Relaxed crystal structures

In16As15P (I-43m), relaxed in r2SCAN+rVV10:
{"group": "I-43m", "cell": {"a": 12.138}, "sites": [["In", "8c", 0.1221, 0.1221, 0.1221], ["In", "24g", 0.1254, 0.1254, 0.625], ["As", "6b", 0, 0.5, 0.5], ["As", "24g", 0.2491, 0.2491, 0.0002], ["P", "2a", 0, 0, 0]]}

In16SiAs15 (I-43m), relaxed in r2SCAN+rVV10:
{"group": "I-43m", "cell": {"a": 12.157}, "sites": [["In", "8c", 0.1217, 0.1217, 0.1217], ["In", "24g", 0.1248, 0.1248, 0.6259], ["Si", "2a", 0, 0, 0], ["As", "6b", 0, 0.5, 0.5], ["As", "24g", 0.25, 0.25, 0.0012]]}

In16BAs15 (I-43m), relaxed in r2SCAN+rVV10:
{"group": "I-43m", "cell": {"a": 12.062}, "sites": [["In", "8c", 0.1089, 0.1089, 0.1089], ["In", "24g", 0.1262, 0.1262, 0.6267], ["B", "2a", 0, 0, 0], ["As", "6b", 0, 0.5, 0.5], ["As", "24g", 0.2466, 0.2466, 0.0031]]}

In16PbAs15 (I-43m), no spin, relaxed in r2SCAN+rVV10:
{"group": "I-43m", "cell": {"a": 12.241}, "sites": [["In", "8c", 0.1318, 0.1318, 0.1318], ["In", "24g", 0.1235, 0.1235, 0.6254], ["Pb", "2a", 0, 0, 0], ["As", "6b", 0, 0.5, 0.5], ["As", "24g", 0.2525, 0.2525, 0]]}

In16SnAs15 (I-43m), no spin, relaxed in r2SCAN+rVV10:
{"group": "I-43m", "cell": {"a": 12.223}, "sites": [["In", "8c", 0.1296, 0.1296, 0.1296], ["In", "24g", 0.1237, 0.1237, 0.6257], ["Sn", "2a", 0, 0, 0], ["As", "6b", 0, 0.5, 0.5], ["As", "24g", 0.2521, 0.2521, 0.0004]]}

In16CAs15 (I-43m), relaxed in r2SCAN+rVV10:
{"group": "I-43m", "cell": {"a": 12.025}, "sites": [["In", "8c", 0.1063, 0.1063, 0.1063], ["In", "24g", 0.1274, 0.1274, 0.6257], ["C", "2a", 0, 0, 0], ["As", "6b", 0, 0.5, 0.5], ["As", "24g", 0.245, 0.245, 0.0024]]}

In16As15N (I-43m), relaxed in r2SCAN+rVV10:
{"group": "I-43m", "cell": {"a": 12.017}, "sites": [["In", "8c", 0.1072, 0.1072, 0.1072], ["In", "24g", 0.1279, 0.1279, 0.6251], ["As", "6b", 0, 0.5, 0.5], ["As", "24g", 0.2442, 0.2442, 0.0008], ["N", "2a", 0, 0, 0]]}

In16SbAs15 (I-43m), relaxed in r2SCAN+rVV10:
{"group": "I-43m", "cell": {"a": 12.219}, "sites": [["In", "8c", 0.1313, 0.1313, 0.1313], ["In", "24g", 0.1239, 0.1239, 0.6251], ["Sb", "2a", 0, 0, 0], ["As", "6b", 0, 0.5, 0.5], ["As", "24g", 0.2481, 0.2481, 0.4999]]}

In16BiAs15 (I-43m), relaxed in r2SCAN+rVV10:
{"group": "I-43m", "cell": {"a": 12.242}, "sites": [["In", "8c", 0.1336, 0.1336, 0.1336], ["In", "24g", 0.1236, 0.1236, 0.625], ["Bi", "2a", 0, 0, 0], ["As", "6b", 0, 0.5, 0.5], ["As", "24g", 0.2474, 0.2474, 0.4998]]}

InN (F-43m), no spin, relaxed in r2SCAN+rVV10:
{"group": "F-43m", "cell": {"a": 4.985}, "sites": [["In", "4a", 0, 0, 0], ["N", "4c", 0.25, 0.25, 0.25]]}

In16BiAs15 (I-43m), relaxed in HSEsol:
{"group": "I-43m", "cell": {"a": 12.163}, "sites": [["In", "8c", 0.1334, 0.1334, 0.1334], ["In", "24g", 0.1236, 0.1236, 0.625], ["Bi", "2a", 0, 0, 0], ["As", "6b", 0, 0.5, 0.5], ["As", "24g", 0.2475, 0.2475, 0.4998]]}
